Relaxed structures from a DFT study of interstitial F at the threading mixed (a+c) dislocation in GaN (P63mc)

They can include metastable forms and reference structures, such as a clean host or a free molecule. Learned potentials proposed many of the starting structures, and made any amorphous part.

The defect in the dipole's cell (FGa336N336, charge -1), relaxed in r2SCAN:
673
Lattice="19.2073 -19.3712 2.4399 18.9034 19.3712 -3.2153 0 0 10.3674" pbc="T T T"
N 16.96 11.981 -1.871
N 21.714 9.213 -1.775
N 20.172 11.98 -1.759
N 23.338 11.995 -1.792
N 15.491 14.816 -1.821
N 18.731 14.761 -1.661
Ga 13.678 10.156 -1.557
N 21.921 14.761 -1.636
Ga 28.046 7.456 -1.503
Ga 26.45 10.169 -1.369
N 20.629 17.534 -1.432
N 17.459 17.562 -1.446
Ga 16.897 10.109 -1.279
Ga 15.342 12.93 -1.325
Ga 24.926 7.418 -1.199
Ga 23.304 10.156 -1.178
Ga 24.936 12.92 -1.183
Ga 26.647 4.697 -1.128
Ga 18.554 7.346 -1.141
Ga 21.767 7.385 -1.085
Ga 20.119 10.129 -1.149
Ga 18.574 12.893 -1.131
Ga 21.774 12.905 -1.089
Ga 17.155 15.692 -1.005
Ga 20.347 4.612 -0.912
Ga 23.528 4.644 -0.939
Ga 20.357 15.67 -0.939
Ga 28.609 2.01 -0.831
Ga 25.454 1.904 -0.696
Ga 19.079 18.451 -0.716
Ga 35.305 0.99 -0.633
Ga 32.134 1.234 -0.611
Ga 19.147 1.825 -0.62
Ga 22.305 1.865 -0.63
Ga 30.31 -0.638 -0.522
Ga 27.363 -0.833 -0.356
N 32.63 4.952 -0.361
Ga 21.067 -0.924 -0.292
Ga 24.226 -0.893 -0.325
N 7.073 4.636 -0.278
F 31.064 2.818 -0.231
Ga 12.85 0.539 -0.12
Ga 34.12 3.806 -0.115
N 10.348 4.569 -0.111
N 8.857 7.386 -0.063
Ga 26.216 -3.648 0.019
Ga 9.879 0.841 0.034
Ga 6.725 0.912 0.041
N 31.301 -4.421 0.099
Ga 3.557 0.92 0.051
N 10.521 10.192 0.095
Ga 29.474 -3.591 0.227
N 12.117 7.314 0.218
Ga 16.799 -3.79 0.322
Ga 5.434 3.693 0.265
Ga 8.648 3.661 0.333
N 29.514 4.932 0.285
N 13.712 4.403 0.402
N 27.949 7.529 0.435
N 13.722 10.167 0.416
Ga 7.205 6.464 0.455
Ga 11.923 3.572 0.558
Ga 10.425 6.407 0.64
N 15.33 7.275 0.589
N 26.39 10.21 0.575
N 15.377 12.95 0.643
Ga 31.271 -6.304 0.714
N 12.203 -4.758 0.729
N 24.893 7.422 0.747
N 16.919 10.112 0.687
Ga 15.402 -6.573 0.838
Ga 31.204 4.315 0.751
N 26.605 4.693 0.812
N 18.569 7.326 0.822
N 20.116 10.132 0.808
N 23.277 10.17 0.772
N 18.573 12.911 0.829
N 24.886 12.959 0.765
N 10.641 -7.42 0.888
N 17.135 4.502 0.929
Ga 29.582 6.694 0.9
N 21.764 7.374 0.869
Ga 12.081 9.197 0.862
N 21.748 12.929 0.864
N 33.504 -1.699 0.987
N 20.371 4.58 1.048
N 23.534 4.622 1.013
Ga 13.673 6.283 1.016
N 17.132 15.719 0.956
N 20.322 15.703 1.017
Ga 13.846 -9.251 1.077
N 28.668 2.007 1.125
Ga 28.005 9.313 1.069
Ga 13.692 12.047 1.064
N 7.548 -7.378 1.237
Ga 13.847 -4.053 1.188
Ga 33.143 -3.561 1.237
Ga 15.277 9.167 1.185
N 19.041 18.492 1.238
Ga 12.275 -6.572 1.338
N 9.223 -4.656 1.269
N 35.363 1.022 1.326
N 19.175 1.78 1.339
N 22.339 1.833 1.327
N 25.499 1.873 1.261
Ga 26.51 6.535 1.313
Ga 24.879 9.252 1.343
Ga 16.935 11.972 1.346
N 30.299 -0.592 1.4
N 32.282 1.208 1.357
N 16.016 1.634 1.358
Ga 28.241 3.85 1.372
Ga 16.956 6.397 1.404
Ga 18.513 9.194 1.402
Ga 23.338 11.994 1.441
Ga 15.45 14.783 1.392
Ga 10.69 -9.226 1.504
N 6.156 -4.602 1.496
Ga 20.197 6.448 1.549
Ga 23.38 6.478 1.519
Ga 21.719 9.224 1.455
Ga 20.157 11.974 1.467
N 11.202 -1.978 1.567
N 24.249 -0.928 1.63
N 27.375 -0.862 1.592
Ga 15.619 3.505 1.595
Ga 18.7 14.742 1.56
Ga 21.899 14.747 1.593
N 8.055 -1.845 1.685
N 14.769 -1.359 1.709
N 17.912 -1.053 1.727
N 21.09 -0.964 1.664
Ga 35.139 -0.859 1.732
Ga 18.822 3.652 1.747
Ga 25.16 3.733 1.678
Ga 9.161 -6.495 1.782
N 4.892 -1.83 1.76
N 12.834 0.569 1.809
Ga 22.013 3.698 1.769
N 34.125 3.852 1.823
Ga 17.426 17.534 1.777
Ga 20.596 17.513 1.795
Ga 10.828 -3.816 1.852
N 23.04 -3.714 1.946
Ga 32.114 -0.641 1.877
N 19.884 -3.743 2.024
N 26.247 -3.682 1.982
N 3.588 0.943 2.007
N 6.752 0.941 1.995
N 9.894 0.884 1.985
Ga 23.983 0.95 2.043
Ga 27.18 1.035 1.956
Ga 30.408 1.493 1.979
N 23.061 -14.728 2.125
Ga 7.762 -3.704 2.136
Ga 17.678 0.832 2.109
Ga 20.817 0.912 2.081
Ga 33.834 1.992 2.121
N 19.891 -14.72 2.194
N 21.628 -6.486 2.192
N 24.819 -6.466 2.172
N 29.516 -3.601 2.177
N 5.462 3.718 2.223
N 21.627 -11.98 2.273
N 24.823 -11.976 2.254
N 23.269 -9.228 2.263
N 26.484 -9.211 2.32
N 28.055 -6.421 2.321
N 16.779 -3.87 2.259
Ga 4.625 -3.689 2.254
Ga 29.044 -1.694 2.319
Ga 14.655 0.58 2.255
N 8.68 3.697 2.295
N 16.772 -14.65 2.394
N 18.477 -11.959 2.436
N 20.097 -9.241 2.363
N 18.485 -6.52 2.377
Ga 19.566 -1.878 2.443
Ga 22.728 -1.84 2.384
Ga 25.892 -1.792 2.372
Ga 12.884 -1.405 2.413
Ga 9.704 -1.001 2.388
N 7.227 6.483 2.415
Ga 19.591 -18.448 2.523
Ga 16.4 -2.025 2.537
Ga 3.341 -0.923 2.488
Ga 6.515 -0.929 2.452
N 11.957 3.594 2.516
N 31.061 3.794 2.536
N 16.957 -9.219 2.623
N 10.461 6.425 2.606
Ga 21.463 -15.685 2.725
N 31.34 -6.314 2.692
Ga 21.5 -4.62 2.692
Ga 24.676 -4.587 2.666
Ga 11.562 1.698 2.717
Ga 2.034 1.846 2.733
Ga 5.204 1.85 2.712
Ga 8.38 1.817 2.727
Ga 18.318 -15.674 2.84
N 15.375 -11.859 2.753
Ga 23.24 -7.373 2.846
N 15.346 -6.536 2.777
Ga 27.93 -4.514 2.792
N 29.541 6.575 2.839
N 12.117 9.188 2.835
Ga 20.056 -12.919 2.944
Ga 23.216 -12.911 2.855
Ga 21.695 -10.154 2.941
Ga 24.871 -10.132 2.913
Ga 26.441 -7.339 2.9
Ga 18.397 -4.669 2.863
Ga 7.092 4.61 2.943
Ga 32.673 4.696 2.892
Ga 28.082 -10.122 3.035
N 13.795 -9.203 3.017
Ga 20.093 -7.405 2.955
N 13.727 -3.761 3.005
N 13.736 6.293 2.994
N 27.965 9.265 3.009
N 13.718 12.055 3.038
Ga 18.553 -10.155 3.122
Ga 29.678 -7.285 3.132
Ga 10.355 4.528 3.101
Ga 16.932 -12.877 3.18
N 12.205 -11.833 3.212
Ga 16.978 -7.412 3.241
N 33.118 -3.561 3.189
Ga 8.846 7.373 3.154
N 15.309 9.164 3.157
N 12.213 -6.505 3.278
Ga 15.321 -4.7 3.333
Ga 31.348 -4.436 3.333
N 28.109 3.742 3.322
N 26.453 6.49 3.26
N 24.852 9.235 3.291
Ga 10.487 10.185 3.307
N 16.958 11.984 3.312
N 10.628 -9.174 3.446
N 16.982 6.376 3.37
Ga 12.079 7.293 3.428
N 18.528 9.19 3.364
N 21.713 9.214 3.409
N 20.171 11.982 3.425
N 23.337 11.997 3.392
N 15.488 14.825 3.364
Ga 15.432 -10.091 3.455
N 15.544 3.52 3.53
Ga 29.704 4.761 3.513
N 20.186 6.425 3.506
N 23.343 6.447 3.471
N 18.729 14.764 3.523
N 21.92 14.763 3.548
Ga 13.867 -12.695 3.605
N 25.081 3.679 3.627
Ga 13.759 4.416 3.642
Ga 13.678 10.158 3.627
Ga 13.843 -7.416 3.676
N 9.097 -6.445 3.726
N 35.108 -0.82 3.687
N 18.775 3.621 3.705
N 21.956 3.655 3.723
Ga 28.041 7.464 3.686
N 17.457 17.569 3.737
N 10.732 -3.728 3.788
N 32.086 -0.614 3.81
Ga 15.298 7.285 3.8
Ga 26.448 10.173 3.817
N 20.628 17.536 3.752
Ga 12.266 -10.061 3.878
N 27.085 0.963 3.919
N 30.287 1.315 3.925
Ga 16.896 10.111 3.905
Ga 15.34 12.935 3.859
Ga 12.35 -4.71 3.975
N 20.758 0.862 4.034
N 23.91 0.893 3.998
Ga 18.554 7.346 4.042
Ga 24.922 7.422 3.984
Ga 20.118 10.13 4.035
Ga 23.302 10.158 4.006
Ga 24.935 12.921 4.001
Ga 10.705 -7.392 4.133
N 7.695 -3.651 4.082
N 17.626 0.792 4.058
N 33.826 2.089 4.079
Ga 17.091 4.554 4.143
Ga 26.641 4.709 4.054
Ga 21.766 7.386 4.099
Ga 18.573 12.895 4.053
Ga 21.773 12.907 4.095
N 4.573 -3.648 4.206
Ga 33.475 -1.749 4.214
N 14.618 0.553 4.188
Ga 23.526 4.645 4.245
Ga 17.154 15.697 4.179
Ga 20.356 15.672 4.245
N 22.67 -1.893 4.339
N 25.832 -1.855 4.328
N 28.948 -1.796 4.269
N 12.826 -1.323 4.348
N 9.644 -0.948 4.348
Ga 28.599 2.08 4.345
Ga 20.347 4.612 4.272
N 19.511 -1.934 4.398
N 3.292 -0.881 4.443
N 6.458 -0.881 4.408
N 19.627 -18.421 4.479
Ga 7.568 -7.369 4.48
Ga 9.25 -4.679 4.513
N 16.394 -2.105 4.488
Ga 32.187 1.236 4.548
Ga 25.473 1.906 4.478
Ga 19.079 18.453 4.469
N 21.446 -4.663 4.644
N 24.643 -4.625 4.626
Ga 30.321 -0.575 4.624
Ga 35.317 0.977 4.557
Ga 15.992 1.713 4.58
Ga 19.15 1.824 4.564
Ga 22.313 1.865 4.552
N 21.485 -15.661 4.679
Ga 6.146 -4.615 4.732
N 11.498 1.781 4.675
N 1.988 1.888 4.687
N 5.161 1.89 4.668
N 8.34 1.864 4.684
N 18.334 -15.643 4.791
N 23.226 -12.894 4.809
N 23.218 -7.39 4.801
N 18.318 -4.731 4.808
N 27.915 -4.567 4.761
Ga 11.148 -2.064 4.802
Ga 27.369 -0.815 4.831
N 32.578 4.808 4.823
N 20.05 -12.901 4.894
N 21.68 -10.152 4.892
N 24.876 -10.129 4.871
N 20.046 -7.426 4.902
N 26.443 -7.356 4.863
Ga 8.022 -1.878 4.912
Ga 14.739 -1.279 4.947
Ga 17.892 -0.992 4.949
Ga 21.068 -0.925 4.892
Ga 24.228 -0.891 4.86
N 7.073 4.636 4.905
N 28.105 -10.123 5.001
Ga 4.861 -1.851 4.988
N 16.903 -12.86 5.124
N 18.515 -10.157 5.068
N 29.713 -7.304 5.106
Ga 12.851 0.541 5.063
Ga 34.158 3.782 5.08
N 10.348 4.57 5.072
N 8.857 7.386 5.121
Ga 18.082 -17.509 5.242
N 16.904 -7.454 5.184
Ga 23.017 -3.679 5.173
Ga 26.219 -3.638 5.202
Ga 9.878 0.842 5.218
Ga 3.557 0.92 5.236
Ga 6.725 0.913 5.225
N 15.203 -4.796 5.271
N 31.306 -4.411 5.281
Ga 19.869 -3.706 5.258
N 10.521 10.191 5.278
Ga 19.939 -14.757 5.428
Ga 23.095 -14.754 5.354
N 15.362 -10.137 5.397
Ga 21.626 -6.461 5.424
Ga 24.802 -6.436 5.398
Ga 29.489 -3.57 5.412
Ga 5.434 3.694 5.449
N 29.552 4.805 5.449
N 12.117 7.314 5.402
N 13.766 -12.815 5.549
Ga 21.653 -11.993 5.506
Ga 24.832 -11.983 5.48
Ga 23.273 -9.218 5.493
Ga 26.47 -9.201 5.542
Ga 28.021 -6.392 5.539
Ga 16.798 -3.791 5.507
Ga 8.648 3.662 5.517
Ga 16.837 -14.713 5.623
Ga 20.118 -9.237 5.6
N 13.767 -7.458 5.617
Ga 18.502 -6.5 5.62
N 13.712 4.403 5.585
Ga 7.204 6.464 5.639
N 27.981 7.48 5.624
N 13.722 10.167 5.6
Ga 18.518 -11.986 5.674
Ga 11.923 3.572 5.742
N 12.203 -10.109 5.818
Ga 10.425 6.407 5.823
N 15.33 7.275 5.773
N 26.404 10.192 5.76
N 15.378 12.95 5.826
Ga 16.989 -9.252 5.869
Ga 31.272 -6.298 5.898
N 12.203 -4.757 5.913
Ga 31.196 4.101 5.914
N 24.9 7.416 5.931
N 16.92 10.112 5.871
N 24.892 12.951 5.949
Ga 15.404 -11.955 6.005
Ga 15.401 -6.573 6.023
N 26.615 4.68 6.001
N 18.57 7.325 6.006
Ga 12.081 9.196 6.046
N 20.118 10.131 5.992
N 23.281 10.167 5.956
N 18.574 12.911 6.013
N 21.75 12.927 6.048
N 10.641 -7.418 6.072
N 17.135 4.501 6.113
Ga 29.609 6.607 6.078
N 21.767 7.373 6.053
N 17.133 15.721 6.14
N 33.508 -1.679 6.173
N 20.372 4.579 6.232
N 23.535 4.62 6.196
Ga 13.673 6.283 6.199
Ga 28.019 9.28 6.25
Ga 13.693 12.046 6.247
N 20.323 15.702 6.201
Ga 13.845 -9.252 6.263
N 28.627 1.983 6.292
N 7.546 -7.375 6.423
Ga 13.847 -4.052 6.374
Ga 33.141 -3.55 6.425
N 25.495 1.866 6.438
Ga 15.277 9.167 6.369
N 19.044 18.493 6.423
Ga 12.274 -11.912 6.454
Ga 12.275 -6.571 6.523
N 9.222 -4.655 6.453
N 30.322 -0.664 6.53
N 35.329 1.036 6.518
N 32.199 1.307 6.49
N 16.016 1.633 6.541
N 19.174 1.779 6.523
N 22.338 1.832 6.509
Ga 26.514 6.523 6.5
Ga 24.884 9.247 6.527
Ga 16.935 11.971 6.529
Ga 28.227 3.819 6.594
Ga 16.957 6.397 6.588
Ga 18.514 9.194 6.586
Ga 21.721 9.223 6.639
Ga 23.34 11.992 6.625
Ga 15.452 14.782 6.575
Ga 10.691 -9.225 6.69
N 6.155 -4.6 6.681
Ga 20.198 6.448 6.733
Ga 23.382 6.476 6.704
Ga 20.158 11.974 6.651
Ga 18.7 14.742 6.744
N 11.201 -1.978 6.752
N 21.091 -0.965 6.849
N 24.252 -0.931 6.815
N 27.389 -0.872 6.787
Ga 15.619 3.505 6.779
Ga 21.9 14.746 6.777
N 4.891 -1.829 6.944
N 8.054 -1.844 6.869
N 14.768 -1.362 6.893
N 17.911 -1.056 6.911
Ga 35.143 -0.851 6.924
Ga 18.822 3.651 6.931
Ga 25.156 3.727 6.861
Ga 9.16 -6.494 6.967
Ga 10.828 -3.816 7.036
Ga 32.122 -0.621 7.048
N 12.834 0.57 6.992
Ga 22.012 3.697 6.953
N 34.13 3.871 7.014
Ga 17.43 17.536 6.964
Ga 20.598 17.513 6.979
N 23.039 -3.716 7.13
Ga 30.279 1.295 7.11
N 18.034 -17.458 7.198
N 19.881 -3.747 7.208
N 26.247 -3.688 7.164
N 3.584 0.944 7.191
N 6.75 0.941 7.179
N 9.894 0.884 7.169
Ga 23.977 0.947 7.228
Ga 27.15 1.019 7.166
N 23.061 -14.727 7.309
Ga 7.761 -3.703 7.32
Ga 17.678 0.831 7.292
Ga 20.816 0.911 7.264
Ga 33.789 2.021 7.326
N 19.892 -14.72 7.377
N 24.822 -11.976 7.437
N 23.267 -9.229 7.447
N 21.626 -6.487 7.376
N 24.817 -6.468 7.355
N 16.776 -3.875 7.444
Ga 4.624 -3.688 7.438
N 29.518 -3.61 7.36
Ga 14.656 0.579 7.439
N 5.461 3.718 7.406
N 21.625 -11.981 7.457
N 20.093 -9.243 7.547
N 26.483 -9.212 7.503
N 28.055 -6.424 7.502
Ga 29.057 -1.708 7.529
N 8.679 3.697 7.479
N 16.772 -14.653 7.57
N 18.471 -11.963 7.619
N 18.48 -6.528 7.562
Ga 19.566 -1.88 7.627
Ga 22.728 -1.842 7.569
Ga 25.893 -1.801 7.557
Ga 12.882 -1.401 7.596
Ga 9.703 -1.001 7.573
Ga 6.515 -0.928 7.636
N 7.227 6.482 7.599
Ga 19.594 -18.45 7.709
Ga 16.399 -2.029 7.721
Ga 3.34 -0.922 7.673
N 11.957 3.594 7.7
N 31.092 3.826 7.715
N 16.943 -9.239 7.809
N 10.461 6.424 7.79
Ga 21.463 -15.685 7.91
N 15.342 -11.913 7.944
N 31.34 -6.315 7.876
Ga 21.499 -4.622 7.876
Ga 24.675 -4.59 7.851
Ga 11.561 1.698 7.901
Ga 2.029 1.847 7.917
Ga 5.202 1.85 7.896
Ga 8.379 1.817 7.911
Ga 18.322 -15.675 8.022
Ga 23.215 -12.911 8.039
Ga 23.239 -7.375 8.03
N 15.342 -6.546 7.961
Ga 18.395 -4.675 8.047
Ga 27.93 -4.519 7.978
N 29.548 6.555 8.014
N 12.117 9.186 8.019
Ga 20.054 -12.919 8.128
Ga 21.694 -10.155 8.125
Ga 24.87 -10.133 8.096
Ga 20.091 -7.407 8.139
Ga 26.44 -7.34 8.083
Ga 7.091 4.61 8.127
Ga 32.673 4.748 8.084
Ga 28.082 -10.122 8.219
N 13.787 -9.223 8.202
N 13.727 -3.768 8.192
N 13.736 6.292 8.177
N 27.969 9.257 8.189
N 13.719 12.051 8.221
Ga 18.55 -10.159 8.307
Ga 29.678 -7.287 8.316
Ga 10.355 4.527 8.285
Ga 8.846 7.371 8.338
N 15.309 9.163 8.341
Ga 16.932 -12.884 8.367
N 12.202 -11.878 8.393
Ga 16.972 -7.426 8.425
N 33.119 -3.562 8.372
N 26.458 6.479 8.445
N 12.213 -6.515 8.462
Ga 15.32 -4.709 8.518
Ga 31.352 -4.44 8.521
N 28.128 3.715 8.535
N 18.529 9.188 8.547
N 24.855 9.231 8.474
Ga 10.487 10.182 8.491
Ga 15.416 -10.125 8.637
N 10.635 -9.193 8.63
N 16.982 6.376 8.554
Ga 12.079 7.291 8.611
N 15.544 3.52 8.713
Ga 29.717 4.746 8.727
N 20.186 6.425 8.69
N 23.345 6.446 8.654
Ga 13.835 -12.781 8.787
N 25.081 3.675 8.807
Ga 13.759 4.416 8.825
Ga 13.84 -7.432 8.86
N 9.102 -6.454 8.909
N 35.116 -0.815 8.874
N 18.774 3.622 8.889
N 21.955 3.655 8.907
N 10.733 -3.732 8.971
N 32.092 -0.621 8.979
N 30.093 1.036 8.958
Ga 15.298 7.285 8.984
Ga 12.265 -10.096 9.062
N 27.038 0.948 9.12
Ga 12.35 -4.718 9.159
N 17.624 0.792 9.241
N 20.753 0.861 9.217
N 23.895 0.89 9.182
Ga 10.707 -7.407 9.316
N 7.697 -3.655 9.265
N 33.797 2.086 9.273
Ga 17.091 4.554 9.327
N 4.576 -3.651 9.39
Ga 33.483 -1.744 9.398
N 14.617 0.553 9.372
N 22.667 -1.896 9.522
N 25.824 -1.87 9.51
N 28.94 -1.87 9.489
N 12.826 -1.324 9.531
N 9.645 -0.95 9.532
N 19.51 -1.934 9.581
N 3.294 -0.882 9.627
N 6.46 -0.883 9.592
N 19.615 -18.418 9.665
Ga 7.574 -7.381 9.662
Ga 9.252 -4.684 9.696
N 16.394 -2.105 9.671
N 21.446 -4.663 9.828
N 24.639 -4.631 9.81
Ga 15.991 1.713 9.763
N 21.484 -15.661 9.863
Ga 6.149 -4.619 9.916
N 27.902 -4.593 9.947
N 11.498 1.781 9.859
N 1.988 1.887 9.871
N 5.162 1.889 9.851
N 8.341 1.864 9.867
N 18.332 -15.639 9.972
N 23.226 -12.895 9.993
N 23.216 -7.393 9.984
N 26.439 -7.364 10.046
N 18.319 -4.729 9.991
Ga 11.149 -2.067 9.985
N 20.051 -12.901 10.077
N 21.68 -10.153 10.075
N 24.874 -10.133 10.054
N 20.047 -7.426 10.086
Ga 8.023 -1.88 10.096
Ga 14.739 -1.278 10.13
Ga 17.892 -0.992 10.132
N 28.105 -10.125 10.185
Ga 4.862 -1.852 10.172
N 16.909 -12.854 10.309
N 18.518 -10.155 10.251
N 29.712 -7.31 10.29
Ga 18.067 -17.503 10.426
N 16.907 -7.449 10.366
Ga 19.87 -3.704 10.441
Ga 23.016 -3.68 10.357
Ga 23.094 -14.755 10.538
N 15.205 -4.797 10.455
Ga 19.939 -14.756 10.612
N 15.367 -10.125 10.575
Ga 21.627 -6.461 10.608
Ga 24.801 -6.44 10.582
N 13.777 -12.786 10.718
Ga 21.654 -11.993 10.69
Ga 24.831 -11.985 10.663
Ga 23.273 -9.22 10.677
Ga 26.469 -9.206 10.726
Ga 28.016 -6.404 10.724
Ga 16.842 -14.705 10.818
Ga 20.12 -9.236 10.784
N 13.768 -7.458 10.8
Ga 18.503 -6.498 10.802
Ga 18.523 -11.983 10.859
N 12.204 -10.11 11
Ga 16.993 -9.246 11.049
Ga 15.411 -11.938 11.183
Ga 12.272 -11.913 11.638
N 18.032 -17.454 12.38
